Relaxed surfaces of BeAl2Se4 (I-4)

Miller indices refer to the conventional cell with roughly a = 5.4 Å, c = 10.4 Å. A slab's termination, or an adsorbate's site, needn't be the most stable one. Unless it was free, the lattice is the bulk crystal's, which may come from another functional.

A (101) slab (6 Al, 3 Be and 12 Se atoms), relaxed in r2SCAN+rVV10 with the first 7 atoms held:
21
Lattice="5.3543 0 0 -2.6771 6.0215 0 0 0 27.2101" pbc="T T F"
Se 1.462 5.453 11.756
Be 2.677 3.641 12.351
Se 1.339 1.884 12.836
Al 2.677 0.035 13.55
Se -1.462 4.263 14.154
Al 0 2.451 14.749
Se 4.015 0.584 15.454
Se 4.166 1.8 6.931
Be 5.042 0.255 8.039
Se 1.349 4.317 8.015
Al 2.757 2.436 8.626
Se 1.3 0.668 9.442
Al -0.014 4.791 9.921
Se 3.978 2.981 10.676
Se 1.447 3.036 16.598
Be 2.702 1.283 17.109
Se -1.204 5.45 17.628
Al 0.069 3.55 18.463
Se 3.854 1.821 19.048
Al 2.348 5.808 19.044
Se 1.371 4.182 20.33

A (001) slab (8 Al, 4 Be and 16 Se atoms), relaxed in r2SCAN+rVV10:
28
Lattice="5.3543 0 0 0 10.7873 0 0 0 24.8747" pbc="T T F"
Se 4.057 9.513 6.888
Se 1.432 6.604 7.005
Al 0.026 8.012 8.153
Be 2.341 5.812 8.701
Al 3.051 10.338 8.748
Se 1.321 4.042 9.604
Se 4.163 1.399 9.738
Se 3.957 6.801 9.752
Se 1.219 9.42 9.848
Be 0.036 0.048 11.12
Al 2.66 2.715 11.096
Al 5.324 5.389 11.088
Se 4.034 9.448 12.312
Se 1.443 6.758 12.42
Se 1.235 1.365 12.455
Se 3.998 4.055 12.563
Be 2.641 5.441 13.755
Al 0.017 8.109 13.779
Al 2.708 10.782 13.786
Se 1.458 4.027 15.027
Se 4.075 1.407 15.123
Se 3.869 6.792 15.137
Se 1.357 9.436 15.271
Al 4.981 4.944 16.126
Be 0.336 0.418 16.174
Al 2.651 2.618 16.722
Se 1.245 1.211 17.87
Se 3.974 4.119 17.986

A (102) slab (12 Al, 6 Be and 24 Se atoms), relaxed in r2SCAN+rVV10 with the first 14 atoms held:
42
Lattice="5.3543 0 0 0 15.1999 0 0 0 23.5944" pbc="T T F"
Se 4.016 5.835 10.76
Al 0 0.056 10.854
Se 3.893 1.963 10.861
Al 0 3.856 10.854
Be 0 7.656 10.854
Se 4.139 9.563 10.861
Se 4.015 13.262 10.935
Se 1.339 11.549 12.66
Se 1.462 0.077 12.761
Se 1.338 3.776 12.835
Al 2.677 5.77 12.754
Se 1.215 7.677 12.761
Al 2.677 9.57 12.754
Be 2.677 13.37 12.754
Se 4.379 5.747 6.254
Se 4.071 13.225 6.947
Se 3.729 1.978 6.951
Se 3.974 9.592 6.963
Al 4.981 3.788 7.422
Al 5.085 7.56 7.428
Be 5.028 11.509 7.59
Se 1.316 0.139 8.832
Be 2.715 1.896 8.871
Al 2.771 13.429 8.854
Se 1.438 3.901 8.957
Al 2.631 9.585 8.998
Se 1.255 11.486 9.048
Se 1.397 7.507 9.062
Se 4.121 2.045 14.52
Be 5.318 3.907 14.629
Se 4.166 5.829 14.639
Se 4.006 9.427 14.712
Se 3.872 13.334 14.703
Al 0.055 15.125 14.701
Al 0.057 11.449 14.756
Al 2.311 1.962 15.974
Al 2.424 5.979 16.217
Be 2.333 9.59 16.178
Se 1.181 3.966 16.594
Se 1.322 0.058 16.702
Se 1.274 11.332 16.703
Se 1.623 7.811 17.203
